Relaxed structures from a DFT study of the (-131) twin boundary in monoclinic HfO2

They can include metastable forms and reference structures, such as a clean host or a free molecule. Learned potentials proposed many of the starting structures, and made any amorphous part.

One form of the boundary (76 Hf and 152 O atoms), relaxed in r2SCAN:
228
Lattice="6.7285 0 0 2.9432 12.9859 0 -3.2167 -3.6336 30.5386" pbc="T T T"
Hf 4.981 0.334 0.102
Hf 3.211 6.334 0.302
O 3.031 1.181 0.399
O 5.207 2.469 0.444
O 1.307 3.335 0.495
O 6.21 8.746 0.469
O 0.243 0.618 1.095
O 3.392 8.207 1.062
O 5.156 6.071 1.187
O 7.952 6.854 1.188
Hf 3.227 2.995 1.316
Hf 8.191 9.024 1.458
Hf 4.691 9.7 1.631
Hf 6.718 2.676 1.93
O 2.748 10.544 1.925
O 4.756 -0.221 2.04
O 4.934 11.811 1.956
O 3.005 5.09 2.07
O 6.907 4.543 2.734
O 6.672 9.968 2.707
O 1.951 2.35 2.78
O 4.733 3.252 2.872
Hf 2.949 12.378 2.85
Hf 4.985 5.36 3.077
Hf 1.521 6.022 3.24
O 1.75 8.102 3.401
O 4.486 9.029 3.538
Hf 6.414 12.064 3.497
O 6.474 1.442 3.657
O 6.299 6.815 3.705
O 8.347 11.627 4.174
O 3.521 6.342 4.286
O 1.502 -0.382 4.36
O 3.723 0.88 4.434
Hf 6.412 8.681 4.373
Hf 1.742 1.704 4.713
Hf 4.998 2.376 4.938
Hf 3.157 8.421 5.005
O 1.417 5.264 5.15
O 3.086 3.218 5.26
O 5.266 4.557 5.27
O 6.199 11.032 5.448
O 7.964 9.006 5.615
O 3.393 10.307 5.793
O 0.24 2.616 5.852
O 5.12 8.307 5.933
Hf 3.311 5.089 6.041
Hf 8.202 11.012 6.101
O -0.296 -0.292 6.536
Hf 6.857 4.759 6.616
Hf 4.549 11.754 6.598
O 1.98 0.886 6.78
O 2.941 7.31 6.8
O 4.737 1.863 6.975
O 6.854 6.729 7.18
O 2.177 4.657 7.628
Hf -0.009 1.417 7.744
Hf 4.975 7.463 7.748
O 4.661 5.441 7.812
O 8.096 9.995 7.895
O 6.615 3.493 8.165
O 6.138 11.932 8.245
Hf 3.506 0.965 8.31
Hf 1.461 7.916 8.309
O 3.655 11.155 8.437
O 5.388 0.237 8.879
O 6.209 8.365 9.08
O 1.473 0.816 9.26
O 3.45 7.389 9.276
Hf 8.336 11.254 9.447
Hf 3.077 5.268 9.463
O 1.173 6.204 9.518
Hf 6.734 4.517 9.951
Hf 4.79 11.589 10.026
O 3.653 1.801 10.128
O 1.712 9.113 10.207
O 1.926 3.811 10.258
O -0.231 2.515 10.454
O 4.731 4.544 10.602
O 4.561 9.717 10.795
O 6.743 11.057 10.792
O -0.052 -1.226 10.925
Hf 1.689 1.926 11.054
Hf 6.471 8.877 11.118
Hf 3.215 8.205 11.345
O 5.194 7.382 11.623
Hf 4.943 2.183 11.688
O 2.971 6.12 11.682
O 2.055 -0.153 11.786
O 6.88 5.131 11.874
O 4.829 0.326 12.388
O 1.221 7.944 12.406
O 3.018 2.55 12.504
Hf 4.946 5.573 12.549
O 0.28 1.593 12.664
Hf 0.057 -0.477 12.836
Hf 3.512 -1.123 13.015
Hf 1.473 5.884 13.196
O 6.203 9.753 13.18
O 5.206 3.476 13.343
O 3.417 8.877 13.277
O 1.65 11.046 13.364
O 1.534 -1.399 14.01
O 6.237 6.28 13.993
O 1.278 4.052 14.128
O 3.459 5.323 14.074
Hf 1.456 9.172 14.13
Hf 3.227 3.206 14.415
Hf 0.007 2.523 14.593
Hf 4.704 9.493 14.741
O 3.684 -0.434 14.916
O -0.227 0.348 14.931
O 1.944 1.696 14.952
O 1.707 7.105 14.97
O 4.748 2.248 15.569
O 4.511 7.656 15.587
O 6.682 9.004 15.607
O 2.771 9.786 15.623
Hf 1.751 -0.141 15.797
Hf 6.448 6.829 15.946
Hf 3.228 6.146 16.124
Hf 4.999 0.18 16.408
O 5.177 5.301 16.411
O 0.218 3.072 16.546
O 2.995 4.03 16.465
O 4.92 10.751 16.529
O 4.805 -1.694 17.174
O 1.249 5.876 17.196
O 3.038 0.475 17.262
Hf 4.982 3.468 17.343
O 0.251 -0.4 17.359
Hf 2.943 10.475 17.524
Hf 6.398 9.829 17.702
O 6.175 7.759 17.875
Hf 1.509 3.779 17.99
O 3.437 6.803 18.034
O 5.234 1.408 18.133
O 1.626 9.026 18.151
O -0.425 4.221 18.665
O 4.4 9.505 18.752
O 1.261 1.97 18.915
O 3.484 3.232 18.856
Hf 1.512 7.17 18.851
Hf 3.24 1.147 19.193
Hf -0.016 0.475 19.421
Hf 4.766 7.426 19.485
O 6.507 10.578 19.614
O -0.288 -1.705 19.747
O 1.894 -0.364 19.744
O 1.724 4.808 19.936
O 6.686 6.837 20.084
O 4.743 0.239 20.332
O 4.529 5.542 20.281
O 2.802 7.552 20.411
Hf 1.665 -2.236 20.512
Hf -0.28 4.835 20.588
O 5.282 3.148 21.02
Hf -1.881 -1.902 21.092
Hf 3.378 4.084 21.075
O 3.004 1.964 21.262
O 4.982 8.536 21.279
O 0.246 0.987 21.459
O 1.067 9.116 21.66
O 2.8 -1.803 22.102
Hf 4.994 1.437 22.229
Hf 2.949 8.387 22.228
O 0.317 -2.58 22.293
O -0.16 5.859 22.374
O -1.641 -0.643 22.644
O 1.794 3.911 22.727
Hf 1.48 1.889 22.791
Hf 6.464 7.935 22.794
O 4.278 4.695 22.911
O -0.399 2.623 23.358
O 1.718 7.489 23.564
O 3.514 2.042 23.739
O 4.475 8.466 23.759
Hf 1.906 -2.402 23.941
Hf -0.402 4.593 23.922
O 6.751 9.644 24.003
Hf -1.747 -1.66 24.438
Hf 3.144 4.263 24.498
O 1.335 1.046 24.605
O 3.062 -0.955 24.745
O 6.215 6.736 24.686
O -1.509 0.347 24.923
O 0.256 -1.68 25.091
O 1.189 4.795 25.268
O 3.368 6.135 25.278
O 5.038 4.088 25.389
Hf 3.297 0.931 25.534
Hf 1.457 6.976 25.6
Hf 4.713 7.649 25.825
O 2.732 8.473 26.105
Hf 0.043 0.671 26.165
O 4.953 9.734 26.178
O 2.934 3.011 26.253
O -1.893 -2.274 26.364
O 0.156 2.537 26.834
O -0.02 7.911 26.881
Hf 0.041 -2.711 27.041
O 1.969 0.323 27.001
O 4.704 1.25 27.137
Hf 4.934 3.331 27.299
Hf 1.47 3.993 27.462
Hf 3.506 -3.026 27.688
O 1.722 6.1 27.666
O -0.217 -0.615 27.831
O -0.452 4.809 27.805
O 4.504 7.003 27.758
O 3.45 4.262 28.468
O 1.699 9.573 28.499
O 1.521 -2.459 28.582
O 3.707 -1.191 28.614
Hf -0.264 6.677 28.608
Hf 1.764 -0.347 28.908
Hf -1.736 0.328 29.08
Hf 3.228 6.358 29.223
O -1.497 2.499 29.351
O 1.299 3.282 29.352
O 6.212 8.735 29.443
O 3.063 1.146 29.477
O 5.148 6.018 30.044
O 0.245 0.606 30.07
O 1.248 6.883 30.095
O 3.424 8.171 30.14
Hf 3.244 3.018 30.237
Hf 1.474 9.018 30.437

One form of the boundary (80 Hf and 160 O atoms), relaxed in r2SCAN:
240
Lattice="6.7285 0 0 2.9432 12.9859 0 -3.2313 -5.716 32.1245" pbc="T T T"
O 1.381 2.165 0.338
O 3.552 3.513 0.318
O 3.315 8.921 0.299
O 5.292 1.383 0.354
Hf 6.312 11.31 0.527
Hf 1.615 4.339 0.677
Hf 4.835 5.024 0.855
O 2.886 5.868 1.142
Hf 3.064 10.989 1.138
O 5.068 7.14 1.195
O 3.143 0.418 1.26
O 7.845 8.097 1.276
O 0.315 -0.124 1.906
O 6.814 5.293 1.927
O 5.025 10.694 1.992
Hf 3.081 7.702 2.073
O 7.812 11.569 2.089
Hf 5.12 0.694 2.255
Hf 1.665 1.34 2.434
O 1.889 3.409 2.605
Hf 6.554 7.391 2.72
O 4.626 4.367 2.766
O 6.437 2.143 2.882
O 2.829 9.761 2.863
O 1.759 6.95 3.397
O 3.664 1.665 3.484
Hf 6.55 3.999 3.582
O 4.579 7.937 3.586
O 6.802 9.2 3.645
Hf 4.823 10.023 3.923
Hf 8.08 10.695 4.15
Hf 3.297 3.743 4.216
O 1.556 0.593 4.345
O 5.409 -0.112 4.477
O 6.169 11.534 4.474
O 6.338 6.363 4.668
O 1.377 4.335 4.811
O 3.533 5.628 5.011
O 5.261 3.619 5.143
O 3.32 10.93 5.062
Hf 3.455 0.42 5.243
Hf 1.613 6.334 5.319
Hf 0.271 0.089 5.824
Hf 4.684 7.084 5.806
O 2.783 8.021 5.751
O 3.08 2.637 6.012
O 5.06 9.204 5.99
O 7.818 10.18 6.188
O 0.268 2.058 6.391
O 2.321 -0.013 6.832
O 4.804 0.766 7.021
Hf 5.114 2.784 6.961
Hf 3.068 9.734 6.958
O 1.493 5.307 7.105
O 0.031 -1.171 7.373
Hf 1.601 3.233 7.53
O 6.268 7.253 7.457
Hf 6.584 9.275 7.516
O 3.784 6.467 7.643
O 1.733 8.542 8.086
O 6.345 3.677 8.303
O 3.59 2.703 8.494
O 4.548 9.122 8.465
Hf 3.213 0.586 8.674
O 1.312 1.524 8.732
Hf 1.737 6.573 8.653
Hf 0.138 -0.156 9.17
Hf 4.92 6.902 9.228
O 6.727 10.123 9.325
O 1.85 4.43 9.422
O 2.056 -0.862 9.476
O 2.842 10.823 9.648
O 4.864 -0.133 9.82
O 4.696 5.035 10.019
O 6.875 6.367 10.002
O 3.025 7.078 10.119
Hf 6.608 4.19 10.336
Hf 4.764 10.234 10.256
Hf 3.351 3.522 10.568
O 3.108 1.436 10.909
O 5.33 2.701 10.851
Hf 8.017 10.49 10.887
O 5.13 8.155 10.98
O 0.282 0.474 11.092
O 1.354 3.26 11.622
O 7.905 8.626 11.566
O 6.096 10.842 11.714
Hf 5.079 0.895 11.775
O 3.354 9.909 11.854
Hf 3.13 7.83 12.028
Hf 6.592 7.168 12.19
Hf 1.614 1.21 12.423
O 6.345 5.061 12.414
O 5.335 -1.203 12.548
O 3.557 4.166 12.505
O 1.79 6.352 12.535
O 4.612 6.899 13.194
O 1.415 -0.637 13.309
O 3.601 0.652 13.314
O -0.365 1.578 13.253
Hf 1.598 4.491 13.351
Hf 3.353 -1.468 13.621
Hf 0.13 -2.156 13.787
Hf 4.843 4.814 13.968
O 6.772 7.859 14.082
O 2.836 8.668 14.087
O 1.849 2.432 14.185
O 5.003 10.016 14.176
O 4.876 -2.424 14.785
O 2.91 5.148 14.8
O 4.641 3.001 14.882
O 0.093 4.282 14.854
Hf 4.827 8.146 14.965
Hf -0.141 2.155 15.184
Hf 3.344 1.495 15.386
Hf 1.339 8.461 15.575
O 0.306 -1.502 15.725
O 3.115 -0.635 15.66
O 5.289 0.66 15.724
O 5.081 6.062 15.733
O 1.359 1.208 16.392
O 1.151 6.61 16.401
O 6.135 8.772 16.399
Hf 5.102 -1.191 16.55
O 3.325 7.905 16.464
Hf 3.096 5.775 16.738
Hf 6.581 5.115 16.94
Hf 1.613 -0.876 17.159
O 1.799 4.269 17.243
O 3.53 2.122 17.325
O 6.347 2.988 17.271
O 1.564 9.694 17.34
O 1.437 -2.746 17.948
O 4.592 4.838 17.94
O 3.604 -1.398 18.038
O -0.332 -0.589 18.043
Hf 1.597 2.456 18.156
Hf 6.31 9.426 18.338
Hf 3.088 8.738 18.503
Hf 4.842 2.779 18.773
O 2.84 6.617 18.811
O 5.026 7.907 18.815
O 1.829 0.37 18.931
O 6.805 5.691 18.872
O 4.65 0.918 19.589
O 2.883 3.103 19.619
O 1.105 8.473 19.577
O 0.096 2.209 19.71
Hf 4.826 6.06 19.701
Hf -0.152 0.102 19.934
Hf 3.31 -0.56 20.096
O 3.087 -2.639 20.27
Hf 1.362 6.375 20.349
O 0.344 -3.572 20.41
O 5.086 4.01 20.502
O -1.465 -1.356 20.559
O 6.158 6.796 21.033
O 1.31 -0.885 21.144
Hf -1.577 -3.22 21.238
O 3.332 5.834 21.215
O 1.11 4.569 21.273
Hf 3.09 3.747 21.557
Hf -0.168 3.08 21.789
Hf 1.677 -2.964 21.869
O 3.415 0.192 22.006
O -0.435 0.903 22.123
O 1.744 2.235 22.105
O 1.577 7.403 22.304
O 3.598 -3.553 22.477
O 4.384 8.132 22.648
O 4.59 2.84 22.703
O -0.287 -2.853 22.799
Hf 1.52 0.367 22.897
Hf 6.303 7.425 22.955
O 5.128 5.746 23.392
Hf 4.703 0.697 23.472
Hf 3.227 6.684 23.451
O 2.85 4.567 23.63
O 1.892 -1.852 23.66
O 0.095 3.593 23.822
O 4.707 -1.272 24.038
O 2.656 0.803 24.482
Hf -0.143 -2.005 24.608
Hf 4.839 4.037 24.595
O 0.172 0.017 24.667
O 6.409 8.441 24.752
O 4.947 1.963 25.02
O 1.636 6.504 25.104
Hf 3.372 -2.464 25.167
Hf 1.326 4.486 25.163
O 4.119 7.282 25.292
O 6.172 5.212 25.733
O -1.377 -2.91 25.937
O 1.381 -1.935 26.134
O 3.36 4.633 26.112
Hf 1.756 0.186 26.319
Hf 6.169 7.181 26.301
O 3.657 -0.751 26.373
Hf 4.827 0.936 26.806
Hf 2.985 6.85 26.881
O 1.18 3.651 26.982
O 3.12 -3.66 27.062
O 2.907 1.642 27.114
O 5.063 2.935 27.313
O 0.102 0.907 27.457
O 1.031 7.382 27.648
O 0.271 -4.264 27.65
O 4.884 6.677 27.779
Hf 3.144 3.527 27.908
Hf -1.639 -3.426 27.975
Hf 1.617 -2.753 28.202
O -0.362 -1.93 28.48
O 1.861 -0.668 28.539
Hf -0.11 3.271 28.543
O 2.776 5.605 28.641
O 4.681 0.32 28.728
O 0.004 5.127 29.243
O 3.611 -2.491 29.262
Hf -0.114 -0.121 29.404
O 1.815 2.903 29.359
O 4.551 3.861 29.519
Hf 4.775 5.93 29.691
Hf 1.32 6.576 29.869
O -1.371 -4.299 30.036
O 1.415 -3.424 30.133
Hf 3.36 -0.432 30.051
O -0.374 1.977 30.197
O 6.125 7.393 30.219
O -1.404 -0.827 30.849
O 1.373 0.13 30.93
O 3.297 6.852 30.864
Hf 3.376 -3.719 30.986
O 3.555 1.402 30.983
Hf 1.605 2.246 31.27
Hf 4.825 2.93 31.448
Hf 0.128 -4.04 31.597
O 3.125 -1.652 31.826
O 2.888 3.757 31.806
O 5.059 5.105 31.786
O 1.148 5.887 31.771

One form of the boundary (80 Hf and 160 O atoms), relaxed in r2SCAN:
240
Lattice="6.7285 0 0 2.9432 12.9859 0 -3.2069 5.8361 31.8566" pbc="T T T"
O 5.222 2.432 0.345
O 3.395 7.852 0.311
O 8.381 10.005 0.337
O 6.21 8.702 0.362
Hf 1.477 4.822 0.517
Hf 6.433 10.844 0.671
Hf 2.951 11.509 0.86
Hf 4.961 4.499 1.13
O 7.719 12.367 1.141
O 0.238 0.644 1.201
O 3.045 1.572 1.288
O 7.97 6.922 1.26
O 5.139 6.376 1.886
O 4.934 11.791 1.862
O 6.918 4.208 2.012
O 2.971 5.023 2.038
Hf 4.983 1.172 2.1
Hf 3.219 7.199 2.251
Hf 6.447 7.887 2.408
Hf 1.747 0.869 2.702
O 4.502 8.718 2.715
O 6.685 10 2.713
O 2.722 10.951 2.793
O 4.743 3.276 2.921
O 1.697 8.152 3.476
O 6.633 13.466 3.517
O 6.506 1.437 3.603
O 1.947 2.698 3.649
Hf 4.694 10.55 3.622
Hf 6.708 3.538 3.909
Hf 3.265 4.198 4.116
O 3.475 6.311 4.252
O 6.243 7.221 4.303
Hf 8.162 10.256 4.261
O 4.447 12.614 4.441
O 1.321 4.983 4.536
O 3.359 9.807 4.937
O 6.181 10.779 5.121
O 5.211 4.514 5.166
Hf 1.475 6.885 5.156
O 8.417 12.042 5.18
Hf 6.418 12.858 5.489
Hf 2.992 13.502 5.68
O 4.828 1.389 5.844
Hf 4.942 6.646 5.79
O 0.184 2.697 6.016
O 3.138 3.509 6.18
O 1.237 9.255 6.201
O 5.1 8.56 6.501
O 6.846 6.482 6.568
O 2.969 7.18 6.553
O 4.978 13.829 6.691
Hf 4.99 3.072 6.891
Hf 3.2 9.238 6.905
O 4.295 10.913 7.303
Hf 1.545 3.217 7.412
Hf 6.302 9.888 7.382
O 6.728 12.019 7.523
O 1.788 5.196 7.748
O 2.803 13.033 7.656
O 4.858 5.944 7.853
O 6.317 3.92 8.387
O 4.764 1.796 8.464
Hf 6.776 6.145 8.546
Hf 4.78 12.567 8.459
O 6.904 8.237 8.565
O 3.314 8.433 8.826
Hf 3.202 6.226 8.864
O 1.587 2.187 9.073
Hf 8.137 12.677 9.068
O 3.624 4.108 9.428
O 5.387 10.341 9.367
O 1.399 10.591 9.421
O 6.22 12.949 9.945
O 3.394 12.106 10.002
Hf 5.208 2.965 10.067
O 1.464 5.547 10.057
Hf 3.302 9.923 10.268
Hf 6.706 9.208 10.47
Hf 1.953 3.395 10.689
O 3.687 6.48 10.81
O 6.43 7.145 10.828
O 1.717 13.932 10.816
O 1.905 8.583 11.058
O -0.08 3.674 11.322
O 4.737 9.032 11.531
O 3.768 2.735 11.579
O 4.519 14.537 11.651
Hf 1.723 6.701 11.756
Hf 6.421 13.608 11.868
Hf 3.216 12.999 12.059
Hf 4.981 6.952 12.315
O 6.892 10.094 12.343
O 2.98 10.844 12.312
O 5.123 12.164 12.428
O 2.038 4.567 12.496
O 4.841 5.038 13.018
O 1.234 12.707 13.043
O 0.245 6.386 13.218
O 3.082 7.188 13.212
Hf 4.968 10.296 13.229
Hf 0.042 4.251 13.405
Hf 3.522 3.601 13.665
Hf 1.475 10.599 13.819
O -1.25 2.755 13.923
O 3.399 13.59 14.012
O 6.227 14.47 13.96
O 5.243 8.211 14.053
O 1.517 3.328 14.658
O 1.302 8.745 14.656
O 3.469 10.05 14.737
O 6.277 10.904 14.693
Hf 1.466 13.909 14.829
Hf 3.252 7.933 15.078
Hf 0.005 7.254 15.245
O -0.238 5.107 15.487
Hf 4.715 14.244 15.45
O 3.712 4.259 15.559
O 1.936 6.441 15.617
O 1.711 11.846 15.59
O 4.529 12.381 16.24
O 4.754 6.976 16.266
O 2.753 14.563 16.298
Hf 1.749 4.578 16.406
O 6.703 13.715 16.369
Hf 6.459 11.568 16.612
Hf 3.213 10.889 16.778
Hf 4.999 4.913 17.028
O 2.996 8.772 17.119
O 0.188 7.918 17.163
O 5.163 10.077 17.201
O 4.948 15.494 17.198
O 3.066 5.232 17.844
O 1.222 10.611 17.804
O 0.237 4.352 17.897
O 7.715 16.067 17.934
Hf 4.989 8.223 18.037
Hf 2.943 15.221 18.191
Hf 6.423 14.571 18.451
Hf 1.497 8.526 18.628
O 3.382 11.634 18.644
O 6.22 12.436 18.638
O 5.231 6.115 18.814
O 1.624 13.784 18.838
O 1.342 6.658 19.429
O 4.426 14.255 19.361
O 3.485 7.978 19.545
O -0.427 8.728 19.514
Hf 1.484 11.87 19.542
Hf 3.249 5.823 19.797
Hf 0.044 5.214 19.988
Hf 4.742 12.121 20.1
O 1.946 4.285 20.206
O 1.727 9.79 20.326
O 2.697 16.087 20.278
O 6.545 15.148 20.535
O 4.56 10.239 20.799
O 4.748 4.89 21.041
O 0.035 11.677 21.028
O 2.778 12.342 21.046
Hf 4.512 15.427 21.168
Hf -0.241 9.614 21.386
Hf 3.163 8.899 21.588
O 5.001 13.275 21.799
Hf 1.257 15.857 21.79
O 0.244 5.873 21.912
O 3.07 6.716 21.854
O 5.066 8.231 22.436
O 2.841 14.714 22.429
O 1.078 8.481 22.49
Hf -1.672 6.145 22.789
O 4.878 16.635 22.784
O 3.15 10.389 23.03
Hf 3.263 12.596 22.993
O -0.44 10.585 23.292
Hf -0.311 12.677 23.31
Hf 1.685 6.255 23.397
O 1.701 17.026 23.393
O 0.147 14.902 23.47
O 1.606 12.878 24.004
O 4.677 13.626 24.109
O 3.662 5.789 24.2
O -0.263 6.803 24.334
Hf 4.92 15.605 24.445
Hf 0.163 8.934 24.475
O 2.17 7.909 24.553
Hf 3.265 9.584 24.952
Hf 1.474 15.75 24.966
O 1.487 4.993 25.165
O 3.496 11.642 25.304
O -0.381 12.34 25.289
O 1.364 10.262 25.356
O 5.228 9.567 25.655
O 3.327 15.313 25.677
O 6.281 16.125 25.84
O 1.637 17.433 26.013
Hf 1.523 12.176 26.066
Hf 3.473 5.32 26.177
Hf 0.047 5.964 26.368
O -1.952 6.78 26.676
O 0.284 8.043 26.735
Hf 4.989 11.937 26.701
O 1.254 14.308 26.69
O 3.105 9.015 26.919
O 5.144 13.839 27.321
O 2.018 6.208 27.416
Hf -1.697 8.566 27.595
O 0.222 11.601 27.553
O 2.99 12.511 27.604
Hf 3.2 14.624 27.741
Hf -0.243 15.284 27.947
Hf 1.771 8.272 28.234
O 4.518 16.124 28.208
O -0.169 5.356 28.339
O -0.041 17.385 28.254
O 4.768 10.67 28.381
O 1.722 15.546 28.936
O 3.743 7.871 29.064
O -0.221 8.822 29.143
O 1.963 10.104 29.141
Hf 4.718 17.953 29.154
Hf 0.018 10.935 29.449
Hf 3.245 11.623 29.605
O 3.494 13.799 29.818
O -0.453 14.614 29.845
Hf 1.481 17.65 29.756
O 1.531 7.031 29.995
O 1.326 12.446 29.971
O -1.506 11.9 30.596
O 3.42 17.25 30.568
O -1.254 6.455 30.716
Hf 1.503 14.323 30.727
O 6.227 18.177 30.656
Hf 3.514 7.313 30.997
Hf 0.032 7.978 31.186
Hf 4.988 14 31.339
O -1.916 8.817 31.519
O 0.255 10.12 31.495
O 3.069 10.97 31.545
O 1.242 16.39 31.511

One form of the boundary (80 Hf and 160 O atoms), relaxed in r2SCAN:
240
Lattice="6.7285 0 0 2.9432 12.9859 0 3.1287 5.3875 31.8143" pbc="T T T"
O 5.222 2.425 0.339
O 3.394 7.899 0.338
O 8.377 10.016 0.32
O 6.206 8.71 0.378
Hf 1.475 4.819 0.511
Hf 6.437 10.839 0.686
Hf 2.956 11.501 0.868
Hf 4.958 4.499 1.126
O 0.241 0.636 1.192
O 7.966 6.912 1.249
O 7.735 12.344 1.193
O 3.046 1.546 1.258
O 5.139 6.385 1.837
O 4.939 11.778 1.882
O 6.911 4.222 2.016
O 2.97 5.022 2.029
Hf 4.986 1.182 2.088
Hf 3.221 7.18 2.249
Hf 6.458 7.868 2.421
Hf 1.746 0.874 2.686
O 6.692 9.985 2.733
O 4.512 8.675 2.833
O 2.765 10.846 2.779
O 4.735 3.28 2.909
O 8.457 8.136 3.452
O 6.619 13.493 3.498
O 6.5 1.444 3.589
O 1.939 2.691 3.634
Hf 4.704 10.532 3.647
Hf 6.707 3.55 3.914
Hf 3.257 4.183 4.135
O 3.476 6.288 4.253
O 6.269 7.106 4.267
Hf 8.197 10.233 4.255
O 4.451 12.617 4.429
O 8.053 4.954 4.561
O 3.396 10.035 5.123
O 8.372 12.072 5.086
O 5.198 4.471 5.185
Hf 8.211 6.895 5.17
O 6.211 10.765 5.158
Hf 6.416 12.879 5.446
Hf 9.692 13.511 5.638
O 4.815 1.398 5.821
Hf 4.947 6.655 5.787
O 7.979 8.974 5.959
O 6.907 2.69 6.052
O 3.118 3.456 6.184
O 5.147 8.567 6.433
O 6.822 6.506 6.612
O 2.998 7.155 6.56
O 4.952 13.83 6.666
Hf 4.975 3.067 6.914
Hf 3.23 9.189 7.01
Hf 6.563 9.826 7.235
Hf 1.564 3.131 7.444
O 6.626 11.997 7.477
O 9.531 12.828 7.54
O 1.691 5.141 7.698
O 4.79 5.778 7.812
O 8.645 10.352 8.097
O 4.668 10.5 8.13
O 4.833 1.616 8.411
Hf 4.697 12.601 8.422
O 6.256 3.843 8.47
Hf 6.675 6.029 8.551
O 6.702 8.282 8.623
Hf 3.125 6.062 8.834
O 3.232 8.159 8.889
O 1.391 1.962 9.048
Hf 8.053 12.451 8.973
O 3.43 3.808 9.25
O 6.065 12.913 9.864
O 8.062 5.341 10.025
O 9.985 11.941 9.967
Hf 5.061 2.749 10.052
Hf 9.533 9.793 10.12
O 7.531 10.733 10.175
Hf 6.475 9.037 10.545
Hf 1.764 3.165 10.674
O 3.517 6.204 10.817
O 6.212 6.907 10.788
O 8.286 13.746 10.813
O 8.37 8.351 10.986
O 4.516 9.096 11.242
O 6.479 3.47 11.333
O 3.592 2.561 11.542
O 4.348 14.332 11.645
Hf 8.249 6.461 11.732
Hf 6.261 13.395 11.828
Hf 9.752 12.769 12.011
Hf 4.782 6.699 12.301
O 9.471 10.643 12.313
O 4.966 11.924 12.32
O 1.858 4.365 12.49
O 6.647 9.617 12.517
O 4.647 4.842 13.04
O 7.763 12.482 13.025
O 2.875 7.068 13.136
O 6.782 6.172 13.195
Hf 4.732 10.096 13.187
Hf 6.59 4.028 13.408
Hf 3.326 3.372 13.655
Hf 7.988 10.387 13.815
O 5.288 2.531 13.894
O 6.038 14.252 13.929
O 5.017 7.993 13.998
O 9.945 13.332 13.992
O 8.056 3.097 14.638
O 6.037 10.802 14.642
O 3.261 9.84 14.715
O 7.826 8.559 14.75
Hf 7.997 13.678 14.802
Hf 3.053 7.72 15.057
Hf 6.543 7.04 15.221
Hf 4.517 14.01 15.421
O 6.301 4.877 15.475
O 8.485 6.192 15.518
O 3.518 4.02 15.552
O 8.234 11.619 15.596
O 4.566 6.754 16.218
O 4.315 12.181 16.296
O 6.5 13.496 16.34
O 9.282 14.354 16.263
Hf 8.284 4.364 16.393
Hf 6.257 11.334 16.593
Hf 9.747 10.654 16.757
Hf 4.803 4.695 17.012
O 9.54 8.533 17.1
O 4.974 9.814 17.064
O 6.764 7.571 17.172
O 4.744 15.276 17.176
O 2.855 5.041 17.822
O 7.783 10.38 17.816
O 6.762 4.121 17.885
O 7.512 15.842 17.92
Hf 4.812 7.987 17.999
Hf 9.475 15.001 18.16
Hf 6.21 14.346 18.406
Hf 8.069 8.278 18.628
O 6.018 12.202 18.619
O 9.925 11.305 18.678
O 5.037 5.891 18.789
O 8.153 13.531 18.774
O 6.154 8.757 19.297
O 10.943 14.009 19.324
O 7.835 6.449 19.494
O 3.329 7.73 19.501
Hf 8.018 11.675 19.513
Hf 3.048 5.604 19.803
Hf 6.539 4.978 19.987
Hf 4.552 11.913 20.082
O 8.452 4.042 20.17
O 9.209 15.812 20.272
O 6.321 14.903 20.481
O 8.285 9.277 20.573
O 4.43 10.023 20.828
O 4.514 4.628 21.001
O 6.588 11.467 21.026
O 9.284 12.169 20.997
Hf 11.036 15.208 21.141
Hf 6.325 9.337 21.269
O 5.269 7.64 21.639
Hf 3.268 8.58 21.694
O 2.815 6.432 21.848
O 4.739 13.032 21.789
Hf 7.74 15.625 21.763
O 6.736 5.46 21.95
O 9.371 14.565 22.564
Hf 4.748 5.922 22.842
O 11.409 16.411 22.766
O 9.568 10.215 22.925
Hf 9.676 12.311 22.98
O 6.098 10.092 23.191
Hf 6.126 12.344 23.263
O 6.544 14.531 23.345
Hf 8.103 5.773 23.393
O 7.967 16.758 23.403
O 8.133 7.874 23.684
O 4.155 8.021 23.717
O 8.01 12.596 24.002
O 11.109 13.232 24.116
O 3.27 5.545 24.274
O 6.174 6.376 24.338
Hf 11.236 15.242 24.371
Hf 6.237 8.547 24.579
Hf 9.57 9.184 24.805
Hf 7.826 15.306 24.9
O 7.848 4.544 25.148
O 5.979 11.867 25.203
O 9.802 11.219 25.255
O 7.653 9.806 25.381
O 9.683 14.918 25.631
O 5.894 15.683 25.763
O 4.821 9.399 25.856
Hf 7.854 11.718 26.027
O 7.986 16.975 25.993
Hf 3.109 4.863 26.176
Hf 6.384 5.495 26.368
Hf 4.589 11.479 26.644
O 7.603 13.903 26.63
O 4.428 6.301 26.729
O 6.59 7.609 26.656
O 9.404 8.338 26.691
O 4.747 13.419 27.253
O 8.349 5.756 27.385
O 6.531 11.267 27.548
Hf 4.603 8.14 27.56
O 9.324 12.085 27.561
Hf 9.543 14.19 27.68
Hf 6.093 14.823 27.9
Hf 8.096 7.842 28.168
O 10.861 15.683 28.181
O 6.3 16.929 28.225
O 6.181 4.88 28.317
O 4.343 10.237 28.363
O 8.065 15.094 28.905
O 10.036 7.527 29.035
O 8.288 9.698 28.982
O 6.108 8.389 29.081
Hf 11.054 17.499 29.129
Hf 6.343 10.505 29.394
Hf 9.579 11.194 29.565
Hf 7.815 17.192 29.726
O 9.831 13.352 29.786
O 5.889 14.151 29.799
O 7.861 6.595 29.932
O 7.661 11.988 29.977
O 5.065 6.029 30.622
O 4.834 11.461 30.566
O 9.754 16.827 30.556
O 12.56 17.738 30.622
Hf 7.842 13.875 30.688
Hf 9.844 6.873 30.946
Hf 6.363 7.535 31.128
Hf 11.325 13.555 31.303
O 6.594 9.663 31.437
O 4.424 8.357 31.495
O 9.406 10.475 31.476
O 7.578 15.948 31.476
